Relaxed crystal structures

ScRuAl (I4mm), relaxed in r2SCAN:
{"group": "I4mm", "cell": {"a": 3.202, "c": 9.572}, "sites": [["Sc", "2a", 0, 0, 0], ["Ru", "2a", 0, 0, 0.3328], ["Al", "2a", 0, 0, 0.7034]]}

ScRuAl (Cmcm), relaxed in r2SCAN:
{"group": "Cmcm", "cell": {"a": 5.389, "b": 8.809, "c": 8.392}, "sites": [["Sc", "8f", 0, 0.3364, 0.0665], ["Al", "4a", 0, 0, 0], ["Al", "4c", 0, 0.8225, 0.25], ["Ru", "8g", 0.2532, 0.0794, 0.25]]}

Sc12Co5Al (Immm), relaxed in r2SCAN:
{"group": "Immm", "cell": {"a": 8.716, "b": 8.619, "c": 9.187}, "sites": [["Sc", "8l", 0, 0.3065, 0.3228], ["Sc", "8m", 0.1926, 0, 0.2273], ["Sc", "8n", 0.1826, 0.2789, 0], ["Co", "2a", 0, 0, 0], ["Co", "4e", 0.3492, 0, 0], ["Co", "4j", 0.5, 0, 0.3813], ["Al", "2c", 0.5, 0.5, 0]]}

Sc3Ir2Cu (Cmmm), relaxed in r2SCAN:
{"group": "Cmmm", "cell": {"a": 4.593, "b": 13.802, "c": 3.162}, "sites": [["Sc", "2a", 0, 0, 0], ["Sc", "4i", 0, 0.3317, 0], ["Ir", "4j", 0, 0.1656, 0.5], ["Cu", "2c", 0.5, 0, 0.5]]}

ScRhZn (Pnma), relaxed in r2SCAN:
{"group": "Pnma", "cell": {"a": 6.545, "b": 3.846, "c": 7.896}, "sites": [["Sc", "4c", 0.0434, 0.25, 0.6773], ["Zn", "4c", 0.1335, 0.25, 0.0602], ["Rh", "4c", 0.2455, 0.25, 0.3697]]}

Sc3Ir2Cu (P-3m1), relaxed in r2SCAN:
{"group": "P-3m1", "cell": {"a": 4.542, "c": 5.598}, "sites": [["Sc", "1b", 0, 0, 0.5], ["Sc", "2d", "1/3", "2/3", 0.8317], ["Ir", "2d", "1/3", "2/3", 0.3278], ["Cu", "1a", 0, 0, 0]]}

ScRhZn (I4mm), relaxed in r2SCAN:
{"group": "I4mm", "cell": {"a": 3.258, "c": 8.999}, "sites": [["Sc", "2a", 0, 0, 0], ["Rh", "2a", 0, 0, 0.3374], ["Zn", "2a", 0, 0, 0.6869]]}
